Relaxed structures from a DFT study of Cl substituting for Si at the metastable form of the coincidence interface of Si-terminated NiSi2(111) with O-terminated α-quartz SiO2(0001)

They can include metastable forms and reference structures, such as a clean host or a free molecule. Learned potentials proposed many of the starting structures, and made any amorphous part.

A slab (Ni37O48Si94, net moment 3.8 μB), relaxed in r2SCAN with the first 33 atoms held:
179
Lattice="9.52 3.2978 0 -7.616 6.5957 0 0 0 39.92" pbc="T T F"
Si -4.725 6.438 15.118
Si 0.007 7.894 15.111
Si -1.216 3.281 15.294
Si 3.422 4.505 15.457
O 3.299 1.285 15.722
O 0.062 6.481 15.89
O -1.65 4.631 16.091
O -0.281 2.346 16.247
O 0.057 9.114 16.187
O -5.008 5.403 16.331
O 2.869 5.795 16.277
O 3.897 3.492 16.68
Si -0.904 5.771 17.042
Si 3.814 1.872 17.183
Si 0.181 2.374 17.831
Si 2.185 5.782 17.799
Si 0.182 8.958 17.827
Si -5.48 5.61 17.904
Si 5.989 5.664 18.043
Ni -1.783 7.681 18.413
Ni 2.107 1.283 18.648
Ni 0.314 4.602 18.624
Ni 4.049 4.513 18.654
Ni 2.094 7.889 18.708
Ni -3.618 4.494 18.822
Ni 7.812 4.509 18.758
Si 5.904 3.304 19.25
Si 0.221 0.179 19.264
Si 2.149 3.438 19.348
Si -1.619 3.474 19.327
Si -3.626 6.698 19.329
Si 3.986 6.716 19.282
Si 0.19 6.78 19.31
O 2.368 9.024 6.498
O -2.162 7.374 6.633
O 0.919 4.12 6.866
O 5.605 5.747 6.885
O 2.717 2.308 7.579
O 7.406 3.977 7.664
O -0.723 0.845 8.047
Si 1.933 9.236 8.041
O 4.071 2.455 8.069
Si 1.759 3.573 8.132
Si -2.755 7.575 8.122
Si 6.478 5.287 8.163
O -3.749 6.403 8.602
O 0.891 8.163 8.633
O -2.022 3.091 8.764
O 2.733 4.646 8.853
O -6.349 6.037 9.072
O 0.669 3.002 9.191
O 5.406 4.818 9.29
O -1.66 7.823 9.287
Si -4.89 6.228 9.723
Si -0.811 3.176 9.827
Si -0.181 8.155 9.83
Si 3.929 4.666 9.936
O -0.832 4.638 10.508
O 7.408 2.966 10.63
O -4.493 4.937 10.627
O 2.664 0.952 10.653
O 3.831 3.349 10.87
O 3.706 5.946 10.897
O 0.284 7.015 10.875
O -1.078 2.08 10.984
Si 3.14 2.12 11.643
Si -0.283 5.693 11.583
Si 7.877 4.062 11.708
Si 4.318 7.216 11.66
O 3.104 8.004 12.362
O 1.821 2.61 12.457
O 0.937 5.096 12.48
O -1.553 6.093 12.497
O 4.263 1.534 12.647
O 9.081 3.495 12.615
O 6.615 4.41 12.677
O 5.369 6.721 12.802
Si 1.166 3.766 13.372
Si -2.433 7.061 13.414
Si 2.333 8.978 13.363
Si 5.896 5.462 13.666
O -0.311 3.442 13.963
O -3.429 6.056 14.233
O 1.32 8.035 14.207
O -6.096 6.474 14.27
O -1.41 7.941 14.333
O 4.644 4.796 14.465
O 2.167 3.958 14.629
O -2.599 2.599 14.844
Si -1.714 7.779 20.764
Si 2.133 1.242 20.897
Si 0.259 4.528 20.886
Si 4.039 4.471 20.883
Si 2.121 7.828 20.936
Si 7.841 4.531 20.962
Si -3.536 4.552 21.003
Ni 0.224 0.139 21.73
Ni 5.941 3.373 21.675
Ni 0.204 6.728 21.712
Ni 4.05 6.696 21.675
Ni -1.638 3.427 21.757
Ni 2.147 3.428 21.765
Ni -3.59 6.742 21.755
Si -5.492 5.617 22.44
Si 2.122 5.634 22.43
Si 5.952 5.594 22.421
Si 0.226 8.914 22.441
Si 0.251 2.325 22.471
Si 4.04 2.323 22.477
Si -1.676 5.638 22.464
Si 0.217 0.131 24.037
Si -1.666 3.426 24.045
Si 2.147 3.419 24.049
Si 5.938 3.401 23.992
Si -3.584 6.73 24.043
Si 0.216 6.717 24.016
Si 4.034 6.718 24.001
Ni 0.241 2.327 24.817
Ni 4.052 2.323 24.832
Ni -5.5 5.62 24.795
Ni -1.682 5.631 24.809
Ni 2.131 5.633 24.777
Ni 5.93 5.602 24.758
Ni 0.217 8.905 24.785
Si -3.585 4.511 25.532
Si 7.841 4.514 25.527
Si 2.145 1.23 25.582
Si 0.228 4.536 25.556
Si 4.025 4.52 25.559
Si -1.675 7.818 25.611
Si 2.118 7.818 25.569
Si 0.243 2.336 27.14
Si -5.486 5.629 27.142
Si -1.686 5.642 27.141
Si 2.122 5.626 27.125
Si 5.925 5.6 27.102
Si 0.219 8.903 27.128
Si 4.059 2.312 27.169
Ni -3.582 4.505 27.829
Ni 7.841 4.507 27.812
Ni 2.153 1.244 27.897
Ni 4.015 4.507 27.873
Ni 0.219 4.555 27.857
Ni 2.112 7.816 27.882
Ni -1.662 7.812 27.954
Si 0.242 0.14 28.638
Si -1.669 3.404 28.599
Si 4.027 6.716 28.646
Si 5.954 3.424 28.7
Si -3.574 6.703 28.716
Si 2.083 3.442 28.753
Si 0.22 6.731 28.777
Si 4.012 4.426 30.19
Si -3.559 4.46 30.187
Si 7.911 4.49 30.175
Si 2.254 1.281 30.328
Si 0.178 4.613 30.25
Si 2.123 7.835 30.256
Si -1.72 7.835 30.47
Ni -1.628 3.361 30.824
Ni 0.309 0.173 30.865
Ni 6.064 3.508 30.946
Ni 4.04 6.726 30.887
Ni -3.565 6.533 30.976
Ni 1.951 3.568 31.07
Ni 0.225 6.771 31.084
Ni 4.021 2.333 31.332
Si 6 5.676 31.685
Si -1.685 5.522 31.834
Si 0.312 9.005 31.849
Si -5.493 5.646 31.872
Si 2.091 5.804 31.992
Si 0.192 2.295 32.09
Ni 4.036 4.621 32.427
Si 2.777 2.768 33.102
Si -1.776 3.451 33.193
Si -7.389 6.644 33.247
Si 3.779 6.918 33.309
Si 5.656 5.607 34.099

A slab (ClNi37O48Si93, net moment 3.8 μB), relaxed in r2SCAN with the first 33 atoms held:
179
Lattice="9.52 3.2978 0 -7.616 6.5957 0 0 0 39.92" pbc="T T F"
Si -4.725 6.438 15.118
Si 0.007 7.894 15.111
Si -1.216 3.281 15.294
Si 3.422 4.505 15.457
O 3.299 1.285 15.722
O 0.062 6.481 15.89
O -1.65 4.631 16.091
O -0.281 2.346 16.247
O 0.057 9.114 16.187
O -5.008 5.403 16.331
O 2.869 5.795 16.277
O 3.897 3.492 16.68
Si -0.904 5.771 17.042
Si 3.814 1.872 17.183
Si 0.181 2.374 17.831
Si 2.185 5.782 17.799
Si 0.182 8.958 17.827
Si -5.48 5.61 17.904
Si 5.989 5.664 18.043
Ni -1.783 7.681 18.413
Ni 2.107 1.283 18.648
Ni 0.314 4.602 18.624
Ni 4.049 4.513 18.654
Ni 2.094 7.889 18.708
Ni -3.618 4.494 18.822
Ni 7.812 4.509 18.758
Si 5.904 3.304 19.25
Si 0.221 0.179 19.264
Si 2.149 3.438 19.348
Si -1.619 3.474 19.327
Si -3.626 6.698 19.329
Si 3.986 6.716 19.282
Si 0.19 6.78 19.31
O 2.37 9.025 6.499
O -2.164 7.374 6.632
O 0.919 4.121 6.866
O 5.605 5.747 6.884
O 2.717 2.308 7.579
O 7.407 3.977 7.664
O -0.722 0.845 8.048
Si 1.934 9.236 8.041
O 4.071 2.456 8.069
Si 1.758 3.573 8.132
Si -2.755 7.575 8.121
Si 6.478 5.287 8.163
O -3.75 6.404 8.602
O 0.892 8.163 8.632
O -2.022 3.091 8.764
O 2.732 4.646 8.854
O -6.349 6.038 9.073
O 0.669 3.002 9.191
O 5.406 4.818 9.289
O -1.659 7.822 9.286
Si -4.889 6.229 9.724
Si -0.812 3.176 9.827
Si -0.18 8.154 9.829
Si 3.929 4.666 9.936
O -0.832 4.637 10.509
O 7.407 2.965 10.629
O -4.493 4.938 10.628
O 2.665 0.953 10.654
O 3.832 3.349 10.87
O 3.707 5.946 10.897
O 0.284 7.015 10.874
O -1.078 2.079 10.984
Si 3.14 2.121 11.643
Si -0.283 5.694 11.583
Si 7.877 4.06 11.707
Si 4.319 7.216 11.66
O 3.106 8.002 12.364
O 1.821 2.612 12.456
O 0.936 5.097 12.481
O -1.554 6.095 12.495
O 4.263 1.535 12.649
O 9.082 3.494 12.613
O 6.617 4.408 12.678
O 5.372 6.719 12.801
Si 1.165 3.767 13.372
Si -2.433 7.061 13.414
Si 2.334 8.977 13.363
Si 5.896 5.46 13.666
O -0.311 3.442 13.963
O -3.429 6.056 14.233
O 1.32 8.035 14.207
O -6.096 6.474 14.271
O -1.41 7.941 14.333
O 4.643 4.796 14.465
O 2.167 3.958 14.629
O -2.599 2.598 14.845
Si -1.715 7.782 20.761
Si 2.131 1.246 20.897
Si 0.256 4.538 20.887
Si 4.038 4.472 20.884
Si 2.12 7.829 20.936
Si 7.844 4.528 20.963
Si -3.54 4.55 21.002
Ni 0.228 0.139 21.735
Ni -1.638 3.428 21.748
Ni 5.941 3.373 21.679
Ni -3.592 6.743 21.744
Ni 0.197 6.738 21.72
Ni 4.048 6.69 21.679
Ni 2.14 3.436 21.76
Si -5.489 5.612 22.439
Si 2.115 5.64 22.437
Si 5.956 5.595 22.423
Si 0.249 2.327 22.47
Si 4.033 2.325 22.463
Si -1.682 5.638 22.462
Si 0.229 8.922 22.454
Si 0.229 0.135 24.041
Si -1.665 3.43 24.037
Si 2.136 3.436 24.045
Si 5.937 3.405 23.997
Si -3.589 6.734 24.033
Si 0.203 6.737 24.024
Si 4.034 6.713 24.004
Ni 0.241 2.334 24.811
Ni 4.033 2.329 24.809
Ni -5.483 5.608 24.793
Ni -1.699 5.631 24.804
Ni 5.945 5.604 24.759
Ni 2.109 5.652 24.788
Ni 0.227 8.931 24.808
Si 4.022 4.534 25.525
Si 2.137 1.216 25.568
Si -3.583 4.5 25.569
Si 0.211 4.538 25.561
Si 7.854 4.535 25.571
Si -1.681 7.83 25.57
Si 2.129 7.836 25.583
Si 0.24 2.341 27.139
Si 4.031 2.314 27.14
Si -5.465 5.606 27.147
Si -1.708 5.645 27.133
Si 5.939 5.599 27.107
Si 2.108 5.653 27.131
Si 0.238 8.938 27.149
Ni 4.003 4.517 27.808
Ni 2.139 1.208 27.878
Ni -3.571 4.472 27.899
Ni 7.873 4.544 27.884
Ni 0.188 4.563 27.859
Ni -1.678 7.845 27.877
Ni 2.144 7.847 27.904
Si 2.086 3.42 28.64
Si 0.262 0.145 28.739
Si -1.666 3.422 28.747
Si 5.94 3.453 28.651
Si -3.566 6.699 28.652
Si 4.025 6.691 28.689
Si 0.215 6.776 28.676
Si 3.995 4.404 30.128
Si 0.171 4.662 30.209
Si 2.261 1.216 30.322
Si -3.561 4.384 30.332
Si 7.909 4.534 30.252
Si -1.768 7.912 30.346
Si 2.148 7.861 30.306
Ni 1.944 3.481 30.873
Ni 6.019 3.543 30.888
Ni -3.524 6.532 30.868
Ni 3.993 6.659 30.93
Ni 0.212 6.868 30.93
Ni 0.332 0.141 31.023
Ni -1.574 3.401 31.089
Ni 4 2.336 31.269
Si -5.401 5.55 31.741
Si -1.617 5.73 31.791
Si 1.97 5.713 31.787
Si 0.201 9.023 31.796
Si 0.298 2.241 31.934
Si 5.847 5.584 31.899
Ni 3.791 4.559 32.331
Si 1.82 3.695 33.306
Si -0.602 4.267 33.333
Si -1.83 2.325 33.362
Si 9.114 3.639 33.445
Cl -5.097 5.379 33.806

A slab (ClNi37O48Si93, net moment 3.8 μB), relaxed in r2SCAN with the first 33 atoms held:
179
Lattice="9.52 3.2978 0 -7.616 6.5957 0 0 0 39.92" pbc="T T F"
Si -4.725 6.438 15.118
Si 0.007 7.894 15.111
Si -1.216 3.281 15.294
Si 3.422 4.505 15.457
O 3.299 1.285 15.722
O 0.062 6.481 15.89
O -1.65 4.631 16.091
O -0.281 2.346 16.247
O 0.057 9.114 16.187
O -5.008 5.403 16.331
O 2.869 5.795 16.277
O 3.897 3.492 16.68
Si -0.904 5.771 17.042
Si 3.814 1.872 17.183
Si 0.181 2.374 17.831
Si 2.185 5.782 17.799
Si 0.182 8.958 17.827
Si -5.48 5.61 17.904
Si 5.989 5.664 18.043
Ni -1.783 7.681 18.413
Ni 2.107 1.283 18.648
Ni 0.314 4.602 18.624
Ni 4.049 4.513 18.654
Ni 2.094 7.889 18.708
Ni -3.618 4.494 18.822
Ni 7.812 4.509 18.758
Si 5.904 3.304 19.25
Si 0.221 0.179 19.264
Si 2.149 3.438 19.348
Si -1.619 3.474 19.327
Si -3.626 6.698 19.329
Si 3.986 6.716 19.282
Si 0.19 6.78 19.31
O 2.368 9.023 6.498
O -2.161 7.375 6.634
O 0.921 4.12 6.865
O 5.605 5.746 6.885
O 2.717 2.308 7.58
O 7.406 3.977 7.664
O -0.723 0.844 8.048
Si 1.934 9.235 8.041
O 4.071 2.455 8.069
Si 1.76 3.573 8.132
Si -2.754 7.575 8.122
Si 6.478 5.287 8.164
O -3.749 6.403 8.602
O 0.892 8.163 8.633
O -2.022 3.091 8.764
O 2.733 4.646 8.853
O -6.349 6.037 9.071
O 0.669 3.003 9.191
O 5.406 4.818 9.29
O -1.659 7.823 9.288
Si -4.889 6.228 9.723
Si -0.811 3.177 9.827
Si -0.18 8.155 9.831
Si 3.929 4.666 9.937
O -0.832 4.639 10.508
O 7.408 2.966 10.63
O -4.493 4.938 10.627
O 2.664 0.953 10.653
O 3.83 3.349 10.87
O 3.707 5.947 10.897
O 0.284 7.015 10.877
O -1.077 2.08 10.984
Si 3.141 2.12 11.643
Si -0.283 5.693 11.583
Si 7.877 4.062 11.708
Si 4.317 7.217 11.66
O 3.104 8.004 12.361
O 1.822 2.61 12.458
O 0.937 5.095 12.479
O -1.553 6.092 12.498
O 4.264 1.533 12.646
O 9.08 3.496 12.616
O 6.615 4.411 12.677
O 5.369 6.721 12.802
Si 1.166 3.765 13.372
Si -2.433 7.06 13.414
Si 2.333 8.978 13.363
Si 5.895 5.462 13.666
O -0.311 3.441 13.963
O -3.429 6.056 14.233
O 1.32 8.034 14.207
O -6.096 6.474 14.271
O -1.41 7.941 14.333
O 4.643 4.796 14.465
O 2.167 3.958 14.629
O -2.599 2.599 14.844
Si -1.715 7.781 20.763
Si 2.127 1.245 20.896
Si 0.262 4.536 20.887
Si 4.039 4.471 20.883
Si 2.12 7.832 20.935
Si 7.846 4.531 20.963
Si -3.54 4.554 21.003
Ni 0.224 0.139 21.745
Ni -1.636 3.433 21.744
Ni 5.944 3.374 21.674
Ni -3.597 6.747 21.75
Ni 0.201 6.738 21.719
Ni 4.047 6.691 21.675
Ni 2.148 3.43 21.767
Si -5.491 5.611 22.439
Si 2.117 5.637 22.433
Si 5.958 5.596 22.415
Si 0.248 2.33 22.47
Si 4.043 2.326 22.475
Si -1.68 5.643 22.461
Si 0.226 8.92 22.463
Si 0.223 0.136 24.049
Si -1.667 3.436 24.033
Si 5.943 3.404 23.994
Si -3.592 6.732 24.037
Si 0.206 6.736 24.023
Si 4.028 6.707 23.998
Si 2.15 3.424 24.05
Ni 5.942 5.604 24.744
Ni 0.239 2.345 24.811
Ni 4.062 2.322 24.834
Ni -5.492 5.597 24.794
Ni -1.699 5.639 24.797
Ni 2.11 5.635 24.783
Ni 0.22 8.928 24.823
Si 2.139 1.216 25.54
Si 4.027 4.533 25.527
Si -3.579 4.502 25.554
Si 0.205 4.547 25.567
Si 7.849 4.539 25.565
Si -1.665 7.816 25.627
Si 2.12 7.818 25.578
Si 0.231 2.354 27.134
Si -5.48 5.599 27.142
Si -1.708 5.646 27.13
Si 2.1 5.644 27.128
Si 5.921 5.603 27.091
Si 4.061 2.298 27.165
Si 0.231 8.93 27.167
Ni 2.138 1.214 27.823
Ni 4.001 4.516 27.816
Ni -3.569 4.478 27.863
Ni 0.172 4.581 27.872
Ni 7.854 4.562 27.875
Ni 2.125 7.825 27.889
Ni -1.647 7.803 27.986
Si 2.08 3.412 28.605
Si 5.934 3.452 28.641
Si 0.266 0.138 28.673
Si -3.607 6.686 28.657
Si 4.026 6.707 28.684
Si -1.693 3.436 28.761
Si 0.265 6.766 28.825
Si 3.987 4.401 30.157
Si 7.881 4.549 30.22
Si 0.157 4.649 30.202
Si 2.214 1.22 30.269
Si -3.57 4.433 30.298
Si 2.182 7.853 30.294
Si -1.696 7.87 30.466
Ni 1.903 3.455 30.81
Ni 0.264 0.148 30.898
Ni 6.021 3.508 30.86
Ni -3.573 6.586 30.854
Ni 4.071 6.66 30.912
Ni -1.577 3.403 31.095
Ni 0.296 6.778 31.166
Ni 3.993 2.325 31.318
Si -1.743 5.719 31.75
Si 5.845 5.56 31.829
Si 0.243 9.038 31.795
Si 0.288 2.176 31.875
Ni 3.552 4.649 32.33
Si 1.217 4.819 32.507
Si 2.518 6.697 32.501
Si 2.587 2.634 32.998
Si -1.832 2.246 33.298
Si -0.31 0.365 33.418
Si -0.941 4.357 33.392
Cl 2.733 7.509 34.392

A slab (Ni37O48Si94, net moment 3.8 μB), relaxed in r2SCAN with the first 33 atoms held:
179
Lattice="9.52 3.2978 0 -7.616 6.5957 0 0 0 39.92" pbc="T T F"
Si -4.725 6.438 15.118
Si 0.007 7.894 15.111
Si -1.216 3.281 15.294
Si 3.422 4.505 15.457
O 3.299 1.285 15.722
O 0.062 6.481 15.89
O -1.65 4.631 16.091
O -0.281 2.346 16.247
O 0.057 9.114 16.187
O -5.008 5.403 16.331
O 2.869 5.795 16.277
O 3.897 3.492 16.68
Si -0.904 5.771 17.042
Si 3.814 1.872 17.183
Si 0.181 2.374 17.831
Si 2.185 5.782 17.799
Si 0.182 8.958 17.827
Si -5.48 5.61 17.904
Si 5.989 5.664 18.043
Ni -1.783 7.681 18.413
Ni 2.107 1.283 18.648
Ni 0.314 4.602 18.624
Ni 4.049 4.513 18.654
Ni 2.094 7.889 18.708
Ni -3.618 4.494 18.822
Ni 7.812 4.509 18.758
Si 5.904 3.304 19.25
Si 0.221 0.179 19.264
Si 2.149 3.438 19.348
Si -1.619 3.474 19.327
Si -3.626 6.698 19.329
Si 3.986 6.716 19.282
Si 0.19 6.78 19.31
O 2.371 9.022 6.5
O -2.163 7.372 6.633
O 0.916 4.116 6.867
O 5.607 5.748 6.882
O 2.714 2.305 7.58
O 7.408 3.978 7.66
O -0.722 0.844 8.048
Si 1.934 9.234 8.041
O 4.069 2.453 8.068
Si 1.757 3.571 8.133
Si -2.756 7.572 8.121
Si 6.48 5.286 8.161
O -3.752 6.402 8.601
O 0.889 8.162 8.631
O -2.022 3.09 8.764
O 2.732 4.644 8.852
O -6.351 6.034 9.075
O 0.668 3 9.194
O 5.405 4.815 9.285
O -1.661 7.82 9.287
Si -4.891 6.227 9.724
Si -0.812 3.176 9.828
Si -0.182 8.154 9.829
Si 3.93 4.664 9.934
O -0.832 4.638 10.508
O 7.406 2.966 10.627
O -4.492 4.938 10.629
O 2.663 0.952 10.653
O 3.832 3.348 10.869
O 3.709 5.945 10.894
O 0.283 7.015 10.875
O -1.081 2.08 10.987
Si 3.141 2.12 11.642
Si -0.283 5.693 11.583
Si 7.878 4.058 11.707
Si 4.322 7.212 11.66
O 3.109 7.995 12.369
O 1.822 2.612 12.457
O 0.936 5.097 12.48
O -1.554 6.093 12.496
O 4.263 1.533 12.647
O 9.088 3.489 12.605
O 6.621 4.402 12.684
O 5.377 6.714 12.797
Si 1.165 3.766 13.372
Si -2.433 7.061 13.414
Si 2.336 8.975 13.362
Si 5.899 5.457 13.666
O -0.311 3.441 13.963
O -3.43 6.055 14.233
O 1.319 8.036 14.207
O -6.095 6.474 14.27
O -1.41 7.941 14.334
O 4.643 4.796 14.465
O 2.167 3.958 14.629
O -2.599 2.598 14.846
Si -1.712 7.782 20.762
Si 2.129 1.244 20.895
Si 0.258 4.536 20.887
Si 4.038 4.47 20.883
Si 2.122 7.827 20.936
Si 7.842 4.53 20.963
Si -3.539 4.554 21.003
Ni 0.225 0.133 21.734
Ni 5.941 3.375 21.68
Ni -3.593 6.749 21.744
Ni 0.201 6.737 21.723
Ni 4.05 6.691 21.677
Ni -1.638 3.431 21.751
Ni 2.143 3.429 21.761
Si -5.487 5.614 22.436
Si 2.12 5.634 22.427
Si 5.956 5.596 22.425
Si 0.248 2.323 22.463
Si 4.038 2.327 22.474
Si -1.682 5.643 22.46
Si 0.225 8.921 22.459
Si 0.226 0.126 24.04
Si -1.667 3.433 24.039
Si 2.142 3.42 24.044
Si 5.938 3.41 23.999
Si -3.586 6.742 24.033
Si 0.209 6.735 24.026
Si 4.034 6.71 24.002
Ni 0.236 2.321 24.8
Ni 4.048 2.332 24.833
Ni -5.478 5.607 24.788
Ni -1.697 5.644 24.798
Ni 2.118 5.628 24.772
Ni 5.94 5.61 24.765
Ni 0.219 8.931 24.82
Si 0.208 4.531 25.529
Si 4.028 4.534 25.549
Si 2.129 7.819 25.545
Si 2.139 1.219 25.555
Si -3.575 4.509 25.569
Si 7.845 4.539 25.572
Si -1.679 7.828 25.61
Si 0.234 2.337 27.122
Si -5.463 5.609 27.135
Si 2.112 5.621 27.112
Si 5.927 5.608 27.114
Si -1.705 5.656 27.129
Si 4.054 2.318 27.167
Si 0.228 8.94 27.159
Ni 0.173 4.546 27.812
Ni 2.141 7.814 27.835
Ni 2.145 1.219 27.858
Ni -3.561 4.493 27.896
Ni 4.016 4.517 27.858
Ni 7.85 4.563 27.894
Ni -1.663 7.831 27.959
Si 0.246 0.143 28.638
Si 2.078 3.442 28.629
Si 5.943 3.458 28.692
Si -3.586 6.712 28.679
Si 0.243 6.737 28.704
Si 4.034 6.7 28.687
Si -1.675 3.433 28.767
Si 0.139 4.635 30.145
Si 3.995 4.438 30.241
Si 2.158 7.853 30.156
Si 2.218 1.284 30.288
Si -3.551 4.462 30.294
Si 7.896 4.579 30.274
Si -1.735 7.908 30.436
Ni 1.868 3.498 30.847
Ni 0.284 0.143 30.877
Ni 6.054 3.522 30.928
Ni -3.605 6.619 30.912
Ni 4.071 6.733 30.946
Ni 0.273 6.78 30.998
Ni -1.607 3.461 31.128
Ni 3.965 2.405 31.395
Si -1.725 5.79 31.722
Si -5.487 5.652 31.752
Si 0.284 8.982 31.777
Si 5.869 5.594 31.872
Si 0.253 2.127 32.029
Ni 3.439 4.806 32.397
Si 1.147 4.978 32.483
Si 2.377 6.939 32.49
Si 2.485 2.763 33.031
Si 2.158 9.28 33.317
Si -1.764 2.316 33.387
Si -0.986 4.482 33.41

A slab (ClNi37O48Si93, net moment 3.8 μB), relaxed in r2SCAN with the first 33 atoms held:
179
Lattice="9.52 3.2978 0 -7.616 6.5957 0 0 0 39.92" pbc="T T F"
Si -4.725 6.438 15.118
Si 0.007 7.894 15.111
Si -1.216 3.281 15.294
Si 3.422 4.505 15.457
O 3.299 1.285 15.722
O 0.062 6.481 15.89
O -1.65 4.631 16.091
O -0.281 2.346 16.247
O 0.057 9.114 16.187
O -5.008 5.403 16.331
O 2.869 5.795 16.277
O 3.897 3.492 16.68
Si -0.904 5.771 17.042
Si 3.814 1.872 17.183
Si 0.181 2.374 17.831
Si 2.185 5.782 17.799
Si 0.182 8.958 17.827
Si -5.48 5.61 17.904
Si 5.989 5.664 18.043
Ni -1.783 7.681 18.413
Ni 2.107 1.283 18.648
Ni 0.314 4.602 18.624
Ni 4.049 4.513 18.654
Ni 2.094 7.889 18.708
Ni -3.618 4.494 18.822
Ni 7.812 4.509 18.758
Si 5.904 3.304 19.25
Si 0.221 0.179 19.264
Si 2.149 3.438 19.348
Si -1.619 3.474 19.327
Si -3.626 6.698 19.329
Si 3.986 6.716 19.282
Si 0.19 6.78 19.31
O 2.365 9.023 6.497
O -2.158 7.377 6.636
O 0.923 4.121 6.864
O 5.604 5.746 6.886
O 2.719 2.309 7.58
O 7.405 3.976 7.667
O -0.723 0.845 8.048
Si 1.934 9.235 8.04
O 4.073 2.456 8.072
Si 1.761 3.575 8.132
Si -2.752 7.576 8.124
Si 6.478 5.287 8.165
O -3.746 6.404 8.602
O 0.892 8.164 8.635
O -2.022 3.091 8.764
O 2.734 4.647 8.854
O -6.347 6.037 9.068
O 0.669 3.004 9.189
O 5.407 4.819 9.293
O -1.659 7.824 9.291
Si -4.888 6.229 9.722
Si -0.811 3.177 9.826
Si -0.179 8.156 9.833
Si 3.93 4.667 9.938
O -0.831 4.639 10.507
O 7.41 2.967 10.633
O -4.493 4.938 10.627
O 2.664 0.953 10.652
O 3.83 3.35 10.872
O 3.706 5.947 10.899
O 0.284 7.016 10.878
O -1.075 2.081 10.984
Si 3.141 2.119 11.643
Si -0.282 5.692 11.583
Si 7.876 4.065 11.709
Si 4.315 7.219 11.661
O 3.1 8.009 12.356
O 1.822 2.607 12.459
O 0.938 5.093 12.478
O -1.552 6.09 12.499
O 4.265 1.531 12.645
O 9.076 3.5 12.622
O 6.612 4.417 12.674
O 5.364 6.726 12.806
Si 1.166 3.764 13.372
Si -2.432 7.06 13.414
Si 2.331 8.98 13.363
Si 5.894 5.465 13.666
O -0.311 3.441 13.963
O -3.429 6.056 14.234
O 1.32 8.034 14.207
O -6.095 6.473 14.27
O -1.409 7.942 14.333
O 4.644 4.797 14.466
O 2.167 3.958 14.629
O -2.6 2.6 14.844
Si -1.712 7.78 20.763
Si 2.132 1.247 20.896
Si 0.26 4.532 20.886
Si 4.038 4.471 20.884
Si 2.127 7.826 20.936
Si 7.838 4.533 20.961
Si -3.533 4.554 21.003
Ni 0.222 0.139 21.715
Ni 5.939 3.373 21.68
Ni -3.59 6.749 21.749
Ni 0.207 6.732 21.711
Ni 4.057 6.694 21.68
Ni -1.634 3.43 21.758
Ni 2.144 3.432 21.766
Si -5.492 5.621 22.43
Si 2.125 5.638 22.431
Si 5.96 5.593 22.426
Si 0.229 8.918 22.442
Si 0.252 2.321 22.47
Si 4.036 2.327 22.478
Si -1.676 5.643 22.456
Si 0.215 0.132 24.024
Si -1.658 3.431 24.046
Si 5.934 3.401 23.998
Si -3.588 6.742 24.037
Si 0.22 6.723 24.014
Si 4.052 6.72 24.005
Si 2.141 3.432 24.05
Ni 0.243 2.317 24.816
Ni 4.034 2.331 24.836
Ni -5.501 5.628 24.775
Ni -1.688 5.645 24.795
Ni 5.957 5.599 24.768
Ni 2.143 5.651 24.779
Ni 0.22 8.909 24.785
Si -3.589 4.518 25.519
Si 0.229 4.538 25.512
Si 4.039 4.53 25.55
Si 2.141 1.222 25.599
Si 7.856 4.505 25.564
Si -1.683 7.834 25.597
Si 2.125 7.836 25.576
Si 0.245 2.321 27.142
Si -5.489 5.639 27.131
Si 2.142 5.641 27.121
Si 5.956 5.591 27.115
Si -1.696 5.657 27.125
Si 0.221 8.908 27.131
Si 4.036 2.32 27.174
Ni -3.594 4.512 27.804
Ni 0.219 4.558 27.784
Ni 2.139 1.226 27.935
Ni 4.043 4.519 27.854
Ni 7.873 4.484 27.877
Ni -1.688 7.837 27.926
Ni 2.13 7.841 27.892
Si -1.671 3.417 28.551
Si 5.959 3.432 28.745
Si 2.098 3.46 28.657
Si -3.576 6.694 28.711
Si 0.207 6.735 28.676
Si 4.04 6.712 28.664
Si 0.261 0.138 28.771
Si -3.552 4.451 30.184
Si 4.035 4.451 30.192
Si 0.162 4.598 30.155
Si 2.125 7.84 30.237
Si 7.936 4.471 30.291
Si 2.238 1.272 30.4
Si -1.761 7.875 30.424
Ni -1.637 3.376 30.74
Ni 1.979 3.607 30.902
Ni 4.059 6.724 30.912
Ni 0.17 6.755 30.93
Ni 6.042 3.541 31.019
Ni -3.544 6.554 30.962
Ni 0.33 0.129 31.096
Ni 3.994 2.361 31.395
Si -1.66 5.505 31.798
Si -5.37 5.559 31.826
Si 1.993 5.811 31.833
Si 0.192 8.902 31.828
Si 6.042 5.678 31.918
Si 0.2 2.385 31.95
Ni 3.859 4.707 32.416
Si 2.555 2.844 33.026
Si -1.669 3.471 33.159
Si 2.088 8.823 33.222
Si 3.643 6.922 33.35
Cl -7.406 6.575 34.991
